Relaxed surfaces of Ca4Al6O13 (I-43m)

Miller indices refer to the conventional cell with roughly a = 8.8 Å. A slab's termination, or an adsorbate's site, needn't be the most stable one. Unless it was free, the lattice is the bulk crystal's, which may come from another functional.

A (100) slab (24 Al, 16 Ca and 52 O atoms), relaxed in r2SCAN with the first 36 atoms held:
92
Lattice="8.7948 0 0 0 17.5896 0 0 0 23.8148" pbc="T T F"
O 3.169 3.169 10.499
O 5.626 5.626 10.499
O 3.169 11.964 10.499
O 5.626 14.42 10.499
O 5.188 1.228 10.937
O 7.567 3.607 10.937
O 1.228 5.188 10.937
O 3.607 7.567 10.937
O 5.188 10.023 10.937
O 7.567 12.401 10.937
O 1.228 13.983 10.937
O 3.607 16.361 10.937
Ca 7.442 1.353 11.062
Ca 1.353 7.442 11.062
Ca 7.442 10.148 11.062
Ca 1.353 16.237 11.062
Al 4.397 0 11.907
Al 0 4.397 11.907
Al 4.397 8.795 11.907
Al 0 13.192 11.907
Ca 3.045 3.045 12.753
Ca 5.75 5.75 12.753
Ca 3.045 11.839 12.753
Ca 5.75 14.545 12.753
O 3.169 0.791 12.878
O 0.791 3.169 12.878
O 8.004 5.626 12.878
O 5.626 8.004 12.878
O 3.169 9.585 12.878
O 0.791 11.964 12.878
O 8.004 14.42 12.878
O 5.626 16.799 12.878
O 7.567 1.228 13.315
O 1.228 7.567 13.315
O 7.567 10.023 13.315
O 1.228 16.361 13.315
O 3.683 1.569 8.334
O 5.32 6.68 8.259
Ca 7.473 16.288 8.403
O 7.632 5.326 8.492
Ca 7.345 7.481 8.518
Ca 1.426 10.115 8.466
O 5.507 16.497 8.636
Ca 1.696 1.284 8.652
O 3.4 9.78 8.665
O 1.244 12.382 8.698
O 7.572 13.991 8.676
Al 5.904 5.081 8.842
O 0.764 3.29 8.914
O 6.03 3.292 8.887
O 5.607 11.781 8.912
O 3.202 14.608 8.916
O 2.987 5.57 8.963
Al 7.915 3.782 9.232
Al -0.001 13.184 9.474
Al 4.546 2.273 9.611
Al 4.332 10.829 9.631
Al 6.276 13.157 9.598
Al 2.52 13.259 9.628
Al 4.486 15.576 9.619
Al 2.091 4.299 9.689
Al 4.214 6.558 9.672
O 8.737 8.845 9.681
O 0.075 17.524 9.729
Al 0.156 2.157 14.124
O 4.394 4.387 14.137
Al 2.3 8.717 14.116
Al 0.155 10.947 14.141
O 4.398 13.17 14.114
Al 2.301 17.517 14.111
Al 8.636 6.68 14.183
Al 8.648 15.492 14.192
Al 5.247 8.181 14.574
Al 5.249 16.993 14.57
O 1.405 9.989 14.847
O 1.37 1.156 14.856
O 3.603 7.696 14.911
O 7.172 7.7 14.932
O 3.608 16.489 14.911
O 7.199 16.486 14.927
Al 7.276 0.701 14.972
Al 7.251 9.493 14.968
Ca 2.667 5.684 15.077
Ca 2.691 14.487 15.122
O 5.554 0.918 15.342
Ca 5.799 3.11 15.335
O 5.531 9.722 15.322
O 0.629 5.787 15.397
Ca 5.777 11.896 15.372
O 0.643 14.529 15.356
O 7.85 2.303 15.544
O 7.837 11.092 15.546
